Relaxed point defects in TiN2Ta2C (P63/mmc)

Each is one defect in a periodic cell, named by the atoms that it adds and removes. Nearby atoms may have rearranged, and its site needn't be the most stable one. Unless it was free, the lattice is the bulk crystal's, which may come from another functional.

Cu in place of one Ti atom (C18CuN36Ta36Ti17), relaxed in r2SCAN:
108
Lattice="-9.0513 0 0 4.5256 -7.8386 0 0 0 15.9286" pbc="T T T"
Ti -3.044 -5.272 0
Ti 3.044 -5.272 0
Ti -1.482 -2.567 0
Ti 1.482 -2.567 0
Ti -6.087 0 0
Ti -2.964 0 0
Cu 0 0 0
Ti -4.526 -2.613 0.051
N -1.51 -6.098 1.171
N 1.51 -6.098 1.171
N -4.526 -6.042 1.213
N -6.038 -3.486 1.181
N -3.013 -3.486 1.181
N 0 -3.482 1.171
N -7.495 -0.899 1.213
N -4.526 -0.866 1.181
N -1.556 -0.899 1.213
Ta -3.023 -6.971 2.556
Ta 0 -6.965 2.56
Ta 3.023 -6.971 2.556
Ta -1.506 -4.356 2.56
Ta 1.506 -4.356 2.56
Ta -4.526 -4.34 2.582
Ta -6.022 -1.749 2.582
Ta -3.03 -1.749 2.582
Ta 0 -1.735 2.556
C -4.526 -6.092 3.987
C -1.513 -6.099 3.984
C 1.513 -6.099 3.984
C -6.037 -3.485 3.997
C -3.014 -3.485 3.997
C 0 -3.479 3.984
C -7.539 -0.873 3.987
C -4.526 -0.868 3.997
C -1.512 -0.873 3.987
Ta -3.017 -6.968 5.403
Ta 0 -6.967 5.402
Ta 3.017 -6.968 5.403
Ta -4.526 -4.356 5.414
Ta -1.508 -4.355 5.402
Ta 1.508 -4.355 5.402
Ta -6.035 -1.742 5.414
Ta -3.016 -1.742 5.414
Ta 0 -1.741 5.403
N -4.526 -6.098 6.793
N -1.51 -6.097 6.791
N 1.51 -6.097 6.791
N -6.035 -3.484 6.796
N -3.016 -3.484 6.796
N 0 -3.482 6.791
N -7.544 -0.87 6.793
N -4.526 -0.87 6.796
N -1.507 -0.87 6.793
Ti -3.017 -5.225 7.964
Ti 0 -5.226 7.957
Ti 3.017 -5.225 7.964
Ti -4.526 -2.613 7.972
Ti -1.509 -2.613 7.964
Ti 1.509 -2.613 7.964
Ti -6.034 0 7.964
Ti -3.017 0 7.964
Ti 0 0 7.964
N -3.018 -6.968 9.136
N 0 -6.969 9.133
N 3.018 -6.968 9.136
N -4.526 -4.356 9.138
N -1.51 -4.354 9.133
N 1.51 -4.354 9.133
N -6.035 -1.741 9.138
N -3.016 -1.741 9.138
N 0 -1.74 9.136
Ta -4.526 -6.097 10.526
Ta -1.509 -6.097 10.515
Ta 1.509 -6.097 10.515
Ta -6.033 -3.483 10.527
Ta -3.018 -3.483 10.527
Ta 0 -3.483 10.515
Ta -7.543 -0.871 10.526
Ta -4.526 -0.872 10.527
Ta -1.508 -0.871 10.526
C -3.013 -6.966 11.941
C 0 -6.971 11.931
C 3.013 -6.966 11.941
C -4.526 -4.36 11.945
C -1.511 -4.353 11.931
C 1.511 -4.353 11.931
C -6.038 -1.74 11.945
C -3.013 -1.74 11.945
C 0 -1.746 11.941
Ta -1.496 -6.089 13.346
Ta 1.496 -6.089 13.346
Ta 0 -3.498 13.346
Ta -4.526 -6.104 13.373
Ta -6.032 -3.482 13.369
Ta -3.02 -3.482 13.369
Ta -7.549 -0.867 13.373
Ta -4.526 -0.874 13.369
Ta -1.503 -0.867 13.373
N 0 -6.972 14.747
N -2.969 -6.94 14.716
N 2.969 -6.94 14.716
N -1.512 -4.353 14.747
N 1.512 -4.353 14.747
N 0 -1.797 14.716
N -4.526 -4.357 14.757
N -6.036 -1.741 14.757
N -3.015 -1.741 14.757
Ti 0 -5.226 15.877

Cu in place of one Ta atom (C18CuN36Ta35Ti18), relaxed in r2SCAN:
108
Lattice="-9.0513 0 0 4.5256 -7.8386 0 0 0 15.9286" pbc="T T T"
Ti -4.497 -7.822 0.021
Ti -1.538 -7.822 0.021
Ti -3.017 -5.259 0.021
Ti -4.524 -2.612 0.01
Ti -1.51 -2.612 0.01
Ti -3.017 -0.002 0.01
N -4.578 -6.067 1.124
N -1.457 -6.067 1.124
N -7.543 -0.931 1.124
N 1.509 -6.09 1.171
N -6.04 -3.487 1.171
N -3.017 -3.502 1.19
N 0.006 -3.487 1.171
N -4.542 -0.862 1.19
N -1.493 -0.862 1.19
Ta -0.013 -6.945 2.563
Ta 3.03 -6.945 2.563
Ta -4.539 -4.377 2.563
Ta -1.495 -4.377 2.563
Ta 1.509 -4.355 2.563
Ta -6.061 -1.742 2.563
Ta -3.017 -1.742 2.562
Ta 0.026 -1.742 2.563
Cu -3.017 -6.968 2.91
C -4.593 -6.058 4.004
C -1.441 -6.058 4.004
C 1.509 -6.109 3.98
C -6.023 -3.478 3.98
C -3.017 -3.494 3.971
C -0.011 -3.478 3.98
C -7.543 -0.949 4.004
C -4.535 -0.866 3.971
C -1.499 -0.866 3.971
Ta -3.017 -6.968 5.408
Ta 0 -6.969 5.404
Ta 3.017 -6.969 5.404
Ta -4.524 -4.354 5.404
Ta -1.51 -4.354 5.404
Ta 1.509 -4.355 5.409
Ta -6.033 -1.741 5.404
Ta -3.017 -1.742 5.409
Ta -0.001 -1.741 5.404
N -4.521 -6.1 6.788
N -1.514 -6.1 6.788
N 1.509 -6.096 6.788
N -6.035 -3.484 6.788
N -3.017 -3.485 6.795
N 0.001 -3.484 6.788
N -7.543 -0.865 6.788
N -4.526 -0.871 6.795
N -1.508 -0.871 6.795
Ti 1.509 -7.836 7.956
Ti -3.017 -5.223 7.975
Ti 0.001 -5.225 7.955
Ti 3.016 -5.225 7.955
Ti -4.528 -2.614 7.956
Ti -1.506 -2.614 7.956
Ti 1.509 -2.614 7.955
Ti -6.031 -0.002 7.975
Ti -0.003 -0.002 7.975
N -3.017 -6.968 9.135
N 0 -6.967 9.136
N 3.017 -6.967 9.136
N -4.526 -4.355 9.136
N -1.508 -4.355 9.136
N 1.509 -4.355 9.131
N -6.034 -1.742 9.136
N -3.017 -1.742 9.132
N 0 -1.742 9.136
Ta -4.527 -6.096 10.522
Ta -1.508 -6.096 10.522
Ta 1.509 -6.097 10.518
Ta -6.034 -3.484 10.518
Ta -3.017 -3.483 10.523
Ta 0 -3.484 10.518
Ta -7.543 -0.872 10.522
Ta -4.524 -0.872 10.523
Ta -1.51 -0.872 10.523
C -3.017 -6.968 11.947
C -0.001 -6.968 11.942
C 3.018 -6.968 11.942
C -4.524 -4.356 11.942
C -1.51 -4.356 11.942
C 1.509 -4.355 11.933
C -6.034 -1.74 11.942
C -3.017 -1.742 11.949
C 0 -1.74 11.942
Ta -4.525 -6.097 13.363
Ta -1.509 -6.097 13.363
Ta 1.509 -6.099 13.358
Ta -6.032 -3.483 13.358
Ta -3.017 -3.484 13.369
Ta -0.002 -3.483 13.358
Ta -7.543 -0.87 13.363
Ta -4.526 -0.871 13.369
Ta -1.508 -0.871 13.369
N -3.017 -6.968 14.75
N 0.001 -6.971 14.749
N 3.016 -6.971 14.749
N -4.524 -4.352 14.749
N -1.51 -4.352 14.749
N 1.509 -4.355 14.704
N -6.031 -1.742 14.749
N -0.003 -1.742 14.749
N -3.017 -1.742 14.761
Ti 0.007 -5.222 15.879
Ti 3.011 -5.222 15.879
Ti 1.509 -2.62 15.879

Cu in place of one C atom (C17CuN36Ta36Ti18), relaxed in r2SCAN:
108
Lattice="-9.0513 0 0 4.5256 -7.8386 0 0 0 15.9286" pbc="T T T"
N -4.526 -6.097 1.149
N -1.482 -6.084 1.151
N 1.482 -6.084 1.151
N -6.059 -3.467 1.151
N -2.993 -3.467 1.151
N 0 -3.484 1.177
N -7.54 -0.901 1.151
N -4.526 -0.871 1.156
N -1.511 -0.901 1.151
Ta -2.934 -7.016 2.452
Ta 2.934 -7.016 2.452
Ta -4.526 -4.259 2.452
Ta 0 -6.968 2.564
Ta -1.512 -4.357 2.562
Ta 1.512 -4.357 2.562
Ta -6.034 -1.742 2.564
Ta -3.017 -1.742 2.564
Ta 0 -1.738 2.562
Cu -4.526 -6.097 3.982
C -1.507 -6.113 3.982
C 1.507 -6.113 3.982
C -6.021 -3.474 3.982
C -3.03 -3.474 3.982
C 0 -3.484 3.982
C -7.528 -0.865 3.982
C -4.526 -0.871 3.982
C -1.523 -0.865 3.982
Ta 0 -6.968 5.4
Ta -1.512 -4.357 5.403
Ta 1.512 -4.357 5.403
Ta -6.034 -1.742 5.4
Ta -3.017 -1.742 5.4
Ta 0 -1.738 5.403
Ta -2.934 -7.016 5.512
Ta 2.934 -7.016 5.512
Ta -4.526 -4.259 5.512
N -4.526 -6.097 6.816
N -1.482 -6.084 6.813
N 1.482 -6.084 6.813
N -6.059 -3.467 6.813
N -2.993 -3.467 6.813
N 0 -3.484 6.787
N -7.54 -0.901 6.813
N -4.526 -0.871 6.808
N -1.511 -0.901 6.813
Ti -4.526 -7.821 7.971
Ti -6.019 -5.235 7.971
Ti -3.032 -5.235 7.971
Ti 0 -5.233 7.991
Ti -7.536 -2.609 7.991
Ti -4.526 -2.609 7.977
Ti -1.515 -2.609 7.991
Ti -6.031 -0.002 7.977
Ti -3.021 -0.002 7.977
N -1.514 -4.358 9.147
N 1.514 -4.358 9.147
N 0 -1.736 9.147
N -3.019 -6.967 9.152
N 0 -6.973 9.155
N 3.019 -6.967 9.152
N -4.526 -4.357 9.152
N -6.03 -1.739 9.155
N -3.021 -1.739 9.155
Ta -4.526 -6.097 10.53
Ta -1.509 -6.097 10.53
Ta 1.509 -6.097 10.53
Ta -6.034 -3.484 10.53
Ta -3.017 -3.484 10.53
Ta 0 -3.484 10.529
Ta -7.543 -0.871 10.53
Ta -4.526 -0.871 10.531
Ta -1.508 -0.871 10.53
C -3.014 -6.97 11.946
C 0 -6.968 11.946
C 3.014 -6.97 11.946
C -4.526 -4.351 11.946
C -1.508 -4.354 11.946
C 1.508 -4.354 11.946
C -6.033 -1.742 11.946
C -3.018 -1.742 11.946
C 0 -1.743 11.946
Ta -4.526 -6.097 13.363
Ta -1.509 -6.097 13.363
Ta 1.509 -6.097 13.363
Ta -6.034 -3.484 13.363
Ta -3.017 -3.484 13.363
Ta 0 -3.484 13.364
Ta -7.543 -0.871 13.363
Ta -4.526 -0.871 13.362
Ta -1.508 -0.871 13.363
N -3.019 -6.967 14.741
N 0 -6.973 14.738
N 3.019 -6.967 14.741
N -4.526 -4.357 14.741
N -1.514 -4.358 14.746
N 1.514 -4.358 14.746
N -6.03 -1.739 14.738
N -3.021 -1.739 14.738
N 0 -1.736 14.746
Ti -4.526 -7.821 15.922
Ti -6.019 -5.235 15.922
Ti -3.032 -5.235 15.922
Ti 0 -5.233 15.902
Ti -7.536 -2.609 15.902
Ti -4.526 -2.609 15.916
Ti -1.515 -2.609 15.902
Ti -6.031 -0.002 15.916
Ti -3.021 -0.002 15.916

Cu in place of one N atom (C18CuN35Ta36Ti18), relaxed in r2SCAN:
108
Lattice="-9.0513 0 0 4.5256 -7.8386 0 0 0 15.9286" pbc="T T T"
Ti -1.51 -7.835 0.01
Ti 1.515 -7.835 0.011
Ti 0.002 -5.247 0.029
Ti -7.522 -2.601 0.03
Ti -4.524 -2.616 0.01
Ti -1.526 -2.6 0.029
Cu -4.523 -6.095 1.231
N -1.487 -6.094 1.181
N 1.492 -6.094 1.181
N -6.042 -3.467 1.181
N -3.004 -3.466 1.181
N 0.002 -3.483 1.193
N -7.532 -0.887 1.181
N -4.524 -0.87 1.173
N -1.515 -0.887 1.181
Ta -2.884 -7.042 2.609
Ta 0.002 -6.979 2.578
Ta 2.889 -7.042 2.609
Ta -1.505 -4.353 2.57
Ta 1.51 -4.353 2.57
Ta -4.523 -4.203 2.609
Ta -6.021 -1.734 2.578
Ta -3.026 -1.734 2.578
Ta 0.002 -1.742 2.57
C -4.523 -6.095 3.946
C -1.488 -6.093 4.015
C 1.492 -6.093 4.016
C -6.043 -3.468 4.015
C -3.003 -3.468 4.015
C 0.002 -3.483 3.986
C -7.533 -0.887 4.015
C -4.523 -0.87 4.013
C -1.513 -0.887 4.016
Ta -3.022 -6.962 5.419
Ta 0.002 -6.965 5.429
Ta 3.027 -6.962 5.419
Ta -4.523 -4.362 5.419
Ta -1.505 -4.353 5.42
Ta 1.51 -4.353 5.42
Ta -6.033 -1.741 5.429
Ta -3.013 -1.741 5.429
Ta 0.002 -1.742 5.42
N -4.523 -6.095 6.799
N -1.507 -6.094 6.802
N 1.512 -6.095 6.802
N -6.032 -3.484 6.802
N -3.014 -3.484 6.802
N 0.002 -3.483 6.801
N -7.542 -0.869 6.802
N -4.523 -0.869 6.807
N -1.505 -0.869 6.802
Ti -1.506 -7.837 7.97
Ti 1.511 -7.837 7.972
Ti -6.033 -5.224 7.962
Ti -3.013 -5.224 7.963
Ti 0.002 -5.224 7.97
Ti -7.54 -2.612 7.969
Ti -4.523 -2.611 7.97
Ti -1.506 -2.611 7.97
Ti -9.049 0 7.962
N -3.016 -6.966 9.138
N 0.002 -6.967 9.139
N 3.021 -6.966 9.138
N -4.523 -4.354 9.138
N -1.507 -4.354 9.139
N 1.511 -4.354 9.139
N -6.031 -1.74 9.139
N -3.015 -1.741 9.139
N 0.003 -1.74 9.139
Ta -4.523 -6.095 10.52
Ta -1.508 -6.096 10.517
Ta 1.512 -6.096 10.517
Ta -6.031 -3.484 10.517
Ta -3.016 -3.484 10.517
Ta 0.002 -3.482 10.518
Ta -7.541 -0.868 10.517
Ta -4.523 -0.87 10.519
Ta -1.506 -0.868 10.517
C -3.018 -6.965 11.939
C 0.002 -6.97 11.941
C 3.023 -6.964 11.939
C -4.523 -4.357 11.939
C -1.509 -4.355 11.935
C 1.513 -4.355 11.935
C -6.029 -1.739 11.941
C -3.018 -1.739 11.941
C 0.002 -1.738 11.935
Ta -4.523 -6.095 13.367
Ta -1.5 -6.097 13.351
Ta 1.504 -6.097 13.351
Ta -6.034 -3.476 13.351
Ta -3.013 -3.476 13.351
Ta 0.002 -3.483 13.358
Ta -7.536 -0.875 13.351
Ta -4.523 -0.87 13.362
Ta -1.511 -0.875 13.351
N -2.998 -6.976 14.73
N 3.002 -6.976 14.73
N -4.523 -4.334 14.73
N -1.47 -4.333 14.719
N 1.474 -4.332 14.719
N 0.002 -1.783 14.719
N 0.002 -6.969 14.752
N -6.03 -1.739 14.752
N -3.017 -1.739 14.752
Ti -2.918 -5.169 15.784
Ti 2.923 -5.169 15.784
Ti 0.002 -0.11 15.784
